Relaxed structures: Pnma PtSi(011) on Fm-3m Au(111)

3 cells of PtSi(011) on 15 of Au(111), with [11-1] along [01-1]; the film is strained by −2.1% and −4.0% in the plane and +3.6% along its normal. The learned potential PET-MAD placed the film on the substrate, for up to three pairs of terminations. DFT then relaxed up to 6 Å on each side of the interface, with the rest of the substrate held and the rest of the film rigid, and the same atoms of each slab alone.

The strained slab of Pnma PtSi(011) alone (48 Pt and 48 Si atoms), relaxed in r2SCAN+rVV10:
96
Lattice="-4.361 -7.5535 0 10.1757 -7.5535 0 0 0 25.6" pbc="T T F"
Si 2.654 -11.408 7.012
Si 6.104 -10.953 7.022
Si 8.953 -8.89 7.013
Si -2.133 -8.436 7.022
Si 0.715 -6.372 7.012
Si 4.166 -5.918 7.022
Pt 4.2 -9.801 8.015
Pt 0.079 -8.546 7.998
Pt -4.038 -7.283 8.015
Pt 6.379 -6.029 7.998
Pt 2.262 -4.765 8.015
Pt -1.859 -3.511 7.998
Pt 4.589 -12.507 8.213
Pt 6.809 -8.802 8.214
Pt 2.651 -7.471 8.213
Pt -1.429 -6.284 8.214
Pt 4.87 -3.766 8.214
Pt 0.713 -2.435 8.213
Si 6.816 -12.687 9.036
Si 2.009 -9.648 9.043
Si 4.878 -7.652 9.036
Si 8.308 -7.13 9.043
Si 0.07 -4.613 9.043
Si 2.939 -2.616 9.036
Si 4.267 -10.872 10.114
Si 7.656 -10.226 10.101
Si -0.581 -7.708 10.101
Si 2.328 -5.836 10.114
Si 5.718 -5.19 10.101
Si 0.39 -0.8 10.114
Pt 3.569 -12.973 11.044
Pt 1.631 -7.937 11.044
Pt -0.307 -2.902 11.044
Pt 5.743 -9.179 11.057
Pt -2.495 -6.661 11.057
Pt 3.804 -4.143 11.057
Pt 6.208 -11.906 11.384
Pt 2.094 -10.644 11.395
Pt 8.393 -8.126 11.395
Pt 4.269 -6.871 11.384
Pt 0.155 -5.609 11.395
Pt 2.331 -1.835 11.384
Si 5.546 -14.037 12.301
Si 0.182 -9.53 12.303
Si 3.608 -9.002 12.301
Si 6.482 -7.012 12.303
Si -1.756 -4.494 12.303
Si 1.669 -3.966 12.301
Si 3.012 -12.165 13.262
Si 5.881 -10.14 13.274
Si -2.356 -7.622 13.274
Si 1.073 -7.13 13.262
Si 3.943 -5.105 13.274
Si -0.865 -2.094 13.262
Pt 5.224 -12.291 14.193
Pt 1.106 -11.015 14.199
Pt 7.405 -8.497 14.199
Pt 3.286 -7.255 14.193
Pt -0.832 -5.979 14.199
Pt 1.348 -2.22 14.193
Pt 5.712 -15.012 14.577
Pt 7.863 -11.201 14.574
Pt 3.774 -9.977 14.577
Pt -0.374 -8.683 14.574
Pt 5.925 -6.165 14.574
Pt 1.835 -4.941 14.577
Si 1.849 -8.883 15.482
Si 5.254 -8.29 15.479
Si 8.148 -6.365 15.482
Si -2.983 -5.772 15.479
Si -0.089 -3.847 15.482
Si 3.316 -3.255 15.479
Si 4.642 -11.467 16.518
Si 7.519 -9.496 16.52
Si -0.719 -6.978 16.52
Si 2.704 -6.431 16.518
Si 5.58 -4.46 16.52
Si 0.765 -1.395 16.518
Pt 6.855 -11.664 17.38
Pt 2.7 -10.337 17.375
Pt -1.383 -9.146 17.38
Pt 8.999 -7.819 17.375
Pt 4.917 -6.628 17.38
Pt 0.761 -5.301 17.375
Pt 3.161 -13.082 17.625
Pt 5.348 -9.333 17.619
Pt 1.223 -8.046 17.625
Pt -2.889 -6.815 17.619
Pt 3.41 -4.297 17.619
Pt -0.716 -3.01 17.625
Si 5.37 -13.179 18.516
Si 0.598 -10.248 18.518
Si 3.432 -8.144 18.516
Si 6.898 -7.73 18.518
Si -1.34 -5.212 18.518
Si 1.494 -3.108 18.516
